Relaxed crystal structures

La2NiMnO6 (P21/c), relaxed in HSE06:
{"group": "P2_1/c", "cell": {"a": 5.483, "b": 5.468, "c": 9.461, "beta": 125.24}, "sites": [["La", "4e", 0.2555, 0.0278, 0.7498], ["Ni", "2a", 0, 0, 0], ["Mn", "2d", 0.5, 0, 0.5], ["O", "4e", 0.1911, 0.0105, 0.26], ["O", "4e", 0.2693, 0.7131, 0.0366], ["O", "4e", 0.3259, 0.2304, 0.0373]]}

Gd3YO6 (R-3), relaxed in HSE06:
{"group": "R-3", "cell": {"a": 9.721, "c": 11.407}, "sites": [["Gd", "18f", 0.0385, 0.2657, 0.2096], ["Y", "3a", 0, 0, 0], ["Y", "3b", 0, 0, 0.5], ["O", "18f", 0.0278, 0.1867, 0.8722], ["O", "18f", 0.0275, 0.2169, 0.4037]]}

Gd3YO6 (Ia-3), relaxed in HSE06:
{"group": "Ia-3", "cell": {"a": 10.748}, "sites": [["Y", "8b", 0.25, 0.25, 0.25], ["Gd", "24d", 0.9674, 0, 0.25], ["O", "48e", 0.389, 0.1524, 0.3788]]}

MnSc2O4 (Fd-3m), relaxed in HSE06:
{"group": "Fd-3m", "origin": 2, "cell": {"a": 8.831}, "sites": [["Mn", "8a", 0.125, 0.125, 0.125], ["Sc", "16d", 0.5, 0.5, 0.5], ["O", "32e", 0.2615, 0.2615, 0.2615]]}

YMn2O5 (Pbam), relaxed in HSE06:
{"group": "Pbam", "cell": {"a": 7.281, "b": 8.454, "c": 5.638}, "sites": [["Y", "4g", 0.1401, 0.3285, 0], ["Mn", "4e", 0, 0, 0.2553], ["Mn", "4h", 0.0887, 0.6494, 0.5], ["O", "4f", 0, 0.5, 0.2714], ["O", "4g", 0.1605, 0.0552, 0], ["O", "4h", 0.15, 0.0665, 0.5], ["O", "8i", 0.1031, 0.7944, 0.244]]}
